Relaxed surfaces of InZnBi2Cs2 (P-4m2)

Miller indices refer to the conventional cell with roughly a = 5.2 Å, c = 8.5 Å. A slab's termination, or an adsorbate's site, needn't be the most stable one. Unless it was free, the lattice is the bulk crystal's, which may come from another functional.

A (103) slab (10 Bi, 10 Cs, 5 In and 5 Zn atoms), relaxed in r2SCAN+rVV10 with the first 12 atoms held:
30
Lattice="5.1981 0 0 0 17.7605 0 0 0 30.2587" pbc="T T F"
Bi 0 9.687 13.166
Cs 2.599 6.78 13.263
In 0 12.7 13.264
Zn 2.599 10.418 14.507
Cs 0 16.339 14.508
Bi 2.599 13.432 14.605
Bi 0 5.123 15.653
Cs 2.599 2.215 15.751
In 0 8.136 15.751
Zn 2.599 5.854 16.995
Cs 0 11.775 16.996
Bi 2.599 8.867 17.093
Cs 2.599 15.733 8.095
Bi 0 1.165 8.341
Zn 2.599 1.178 9.57
Bi 0 14.232 10.638
Cs 2.599 11.307 10.767
In 0 17.237 10.782
Cs 0 3.038 11.834
Zn 2.599 14.924 12.014
Bi 2.599 0.113 12.245
Bi 0 0.59 18.1
In 0 3.527 18.243
Cs 2.599 15.576 18.312
Zn 2.599 1.336 19.546
Cs 0 7.234 19.514
Bi 2.599 4.345 19.552
In 0 16.64 20.761
Bi 2.599 0.015 21.944
Cs 0 2.784 22.116

A (102) slab (10 Bi, 10 Cs, 5 In and 5 Zn atoms), relaxed in r2SCAN+rVV10 with the first 14 atoms held:
30
Lattice="5.1981 0 0 0 13.4288 0 0 0 33.5524" pbc="T T F"
Zn 2.599 12.773 12.663
In 0 10.76 14.309
Bi 0 7.781 14.771
Cs 0 1.138 14.858
Cs 2.599 4.942 15.405
Bi 2.599 11.728 15.492
Zn 2.599 8.748 15.954
In 0 6.736 17.599
Bi 0 3.757 18.061
Cs 0 10.542 18.148
Cs 2.599 0.918 18.695
Bi 2.599 7.703 18.782
Zn 2.599 4.724 19.244
In 0 2.712 20.889
Bi 0 2.604 8.324
Cs 2.599 12.838 8.64
Zn 2.599 2.831 9.531
In 0 1.397 11.034
Cs 0 5.096 11.378
Bi 0 11.848 11.445
Cs 2.599 9.081 12.135
Bi 2.599 2.287 12.364
Bi 0 13.215 21.293
Cs 0 6.518 21.479
Bi 2.599 3.73 22.049
Cs 2.599 10.52 22.039
Zn 2.599 0.786 22.585
In 0 12.049 24.228
Cs 0 2.71 24.867
Bi 2.599 13.363 25.186

A (201) slab (10 Bi, 10 Cs, 5 In and 5 Zn atoms), relaxed in r2SCAN+rVV10 with the first 12 atoms held:
30
Lattice="5.1981 0 0 0 17.777 0 0 0 29.7011" pbc="T T F"
Cs 2.599 12.027 12.779
Bi 0 4.387 13.161
Zn 2.599 5.849 13.608
In 0 14.737 13.608
Bi 2.599 16.198 14.055
Cs 0 8.559 14.437
Cs 2.599 2.378 15.265
Bi 0 12.516 15.646
In 0 5.089 16.093
Zn 2.599 13.977 16.093
Bi 2.599 6.55 16.54
Cs 0 16.687 16.922
Bi 0 6.256 8.213
Zn 2.599 7.138 9.063
Cs 0 10.159 9.306
Cs 2.599 3.844 10.204
Bi 0 14.237 10.611
In 0 6.673 11.138
Zn 2.599 15.174 11.388
Cs 0 0.22 11.745
Bi 2.599 8.146 11.74
Cs 2.599 10.639 17.741
Bi 0 2.857 18.047
Zn 2.599 4.354 18.618
In 0 13.071 18.81
Bi 2.599 14.734 18.765
Cs 0 7.228 19.47
Cs 2.599 0.806 20.32
In 0 3.533 21.054
Bi 2.599 5.103 21.266
